KIn3Sb2Te2 (P-4m2)

This crystal was built from AgIn3Sb2Te2 (P-4m2; itself a constructed crystal) by replacing Ag by K.

Method
VASP relaxed the cell in PBEsol, with PBE PAW potentials (K_sv, In_d, Sb, Te), a 520 eV cutoff, Gaussian smearing of 0.02 eV. That geometry also served for the hybrid HSE06 (VASP). A copy was also relaxed with the machine-learned potential PET-MAD-S 1.6 and r2SCAN (VASP).

Computing times, on virtual CPUs of a shared Intel Xeon server
Method | k-points | One run
PBEsol (VASP) | 6×6×2 | 2.6 min on 1 CPU
r2SCAN (VASP) | 6×6×2 | 3 min on 2 CPUs
SCAN+rVV10 (VASP) | 6×6×2 | 3.4 min on 4 CPUs
B3LYP (VASP) | 3×3×1 | 3 min on 1 CPU
HSE06 (VASP) | 3×3×1 | 3.3 min on 1 CPU
PET-MAD-S 1.6 | n/a | under 1 s on 1 CPU
One run is the wall time to compute the 8-atom cell from scratch, at fixed geometry with those k-points, plus any analysis of its bands, orbitals and charges, which differs between methods.

A machine-learned potential finds that this structure, once disturbed, distorts and gains at least 20 meV per atom. Spin-orbit coupling is left out of the properties listed below, though the crystal holds Sb and Te.

Structure
Tetragonal, P-4m2 (No. 115), with a = 4.593 Å, c = 14.770 Å
K 1a (0, 0, 0)
In 1d (0, 0, 1/2), 2f (1/2, 1/2, 0.2797)
Sb 2g (0, 1/2, 0.3897)
Te 2g (1/2, 0, 0.1685)

K has 4 Te at 3.39 Å.

Properties
Property | PBEsol | HSE06 | PET-MAD-S 1.6 | r2SCAN
Band gap (eV) | 0.07 | 0.83 | n/a | 0.42
Formation energy (eV/atom) | −0.300 | n/a | −0.515 | −0.499
Volume per atom (Å³) | 38.94 | n/a | 39.50 | 39.75
Harmonic-mean electron mass (m_e) | n/a | n/a | n/a | 0.082
Harmonic-mean hole mass (m_e) | n/a | n/a | n/a | 0.51
Highest TO phonon at Γ (cm⁻¹) | 181 | n/a | 186 | 183

The PBEsol gap is so narrow that the bands may be crossed or inverted. The hybrid B3LYP in the program VASP disagrees on the band gap, giving 1.09 eV.

Stability
At 0 K, PBEsol finds it unstable against strain.